Relaxed structures: Pnnm OsP2(101) on Fm-3m NaBr(100)

1 cell of OsP2(101) on 2 of NaBr(100), with [010] along [001]; the film is strained by +0.3% and −0.1% in the plane and +0.2% along its normal. The learned potential PET-MAD placed the film on the substrate, for up to three pairs of terminations. DFT then relaxed up to 6 Å on each side of the interface, with the rest of the substrate held and the rest of the film rigid, and the same atoms of each slab alone.

The interface (14 Br, 14 Na, 18 Os and 36 P atoms), relaxed in r2SCAN+rVV10:
82
Lattice="4.165 4.165 0 -4.165 4.165 0 0 0 56" pbc="T T F"
Br -2.081 6.242 7.379
Br 2.084 6.242 7.379
Na -4.162 4.162 7.508
Na 0.003 4.162 7.508
Na -2.074 2.085 10.369
Br 0 4.162 10.407
Na -2.074 6.25 10.369
Br 0 8.327 10.407
Na 0 0 13.339
Br -2.083 2.083 13.339
Br 2.083 2.083 13.339
Na 0 4.165 13.339
Br 0 0 16.285
Na -2.082 2.082 16.285
Na 2.083 2.083 16.285
Br 0 4.165 16.285
Na 0 0 19.23
Br -2.082 2.082 19.23
Br 2.083 2.083 19.23
Na 0 4.165 19.23
Br 0.034 4.163 22.148
Br 0.003 8.297 22.148
Na -2.051 2.083 22.157
Na -2.083 6.216 22.156
Na 0.089 4.146 25.049
Na 0.019 8.242 25.049
Br -1.954 2.095 25.129
Br -2.092 6.122 25.131
P 0.801 4.422 27.913
P -0.251 7.534 27.913
Os 1.865 2.401 28.264
Os 1.769 6.471 28.265
P -0.233 1.328 28.517
P -1.323 4.403 28.516
P 1.888 3.345 30.337
P 0.827 6.446 30.338
Os -1.223 1.246 30.746
Os -1.241 5.395 30.746
P -0.192 3.306 31.158
P -3.301 4.362 31.156
P 1.873 5.414 32.871
P -1.249 6.469 32.863
Os -0.198 0.204 33.282
Os -0.198 4.369 33.282
P 0.851 2.268 33.7
P -2.269 3.332 33.692
P 2.91 4.376 35.416
P -0.212 5.431 35.408
Os -3.325 3.331 35.827
Os 0.84 3.332 35.827
P -1.231 2.294 36.237
P -2.276 5.395 36.245
P 0.826 4.393 37.953
P -0.217 7.503 37.961
Os -2.287 2.293 38.372
Os 1.878 2.294 38.372
P -0.193 1.256 38.782
P -1.238 4.357 38.79
P 1.864 3.355 40.498
P 0.821 6.465 40.506
Os -1.249 1.256 40.917
Os -1.249 5.421 40.917
P -0.2 3.32 41.335
P -3.32 4.383 41.327
P -1.263 6.482 43.043
P 1.859 5.427 43.051
Os -0.211 0.218 43.462
Os -0.212 4.383 43.462
P 0.838 2.282 43.88
P -2.282 3.345 43.872
P 2.899 4.381 45.575
P -0.208 5.436 45.573
Os 0.831 3.352 45.968
Os 0.817 7.509 45.969
P -1.239 2.297 46.382
P -2.287 5.41 46.383
P 0.898 4.342 48.302
P -0.164 7.445 48.308
Os 1.885 2.195 48.411
Os -2.181 2.295 48.41
P -0.165 1.268 48.817
P -1.253 4.343 48.815

The strained slab of Pnnm OsP2(101) alone (18 Os and 36 P atoms), relaxed in r2SCAN+rVV10:
54
Lattice="4.165 4.165 0 -4.165 4.165 0 0 0 34.56" pbc="T T F"
P 0.831 4.424 6.8
P -0.253 7.506 6.799
Os 1.871 2.411 7.196
Os 1.761 6.466 7.196
P -0.243 1.34 7.392
P -1.334 4.415 7.392
P 1.897 3.349 9.257
P 0.824 6.439 9.258
Os -1.215 1.245 9.655
Os -1.238 5.387 9.655
P -0.192 3.311 10.061
P -3.305 4.363 10.059
P 1.876 5.412 11.779
P -1.246 6.466 11.771
Os -0.194 0.202 12.191
Os -0.194 4.367 12.19
P 0.855 2.266 12.608
P -2.265 3.329 12.6
P 2.914 4.374 14.324
P -0.208 5.429 14.316
Os -3.321 3.329 14.736
Os 0.843 3.329 14.735
P -1.227 2.291 15.145
P -2.272 5.393 15.153
P 0.83 4.391 16.861
P -0.213 7.501 16.869
Os -2.283 2.291 17.281
Os 1.881 2.291 17.28
P -0.189 1.253 17.69
P -1.235 4.355 17.698
P 1.868 3.353 19.406
P 0.825 6.463 19.414
Os -1.245 1.253 19.826
Os -1.246 5.418 19.825
P -0.197 3.317 20.243
P -3.317 4.38 20.235
P 1.863 5.425 21.959
P -1.259 6.48 21.951
Os -0.208 0.215 22.37
Os -0.208 4.381 22.37
P 0.841 2.28 22.788
P -2.279 3.343 22.78
P 2.903 4.378 24.483
P -0.204 5.434 24.482
Os 0.834 3.35 24.876
Os 0.821 7.506 24.878
P -1.236 2.295 25.29
P -2.283 5.407 25.292
P 0.902 4.34 27.21
P -0.16 7.443 27.216
Os 1.889 2.193 27.319
Os -2.177 2.293 27.318
P -0.161 1.266 27.725
P -1.25 4.34 27.723
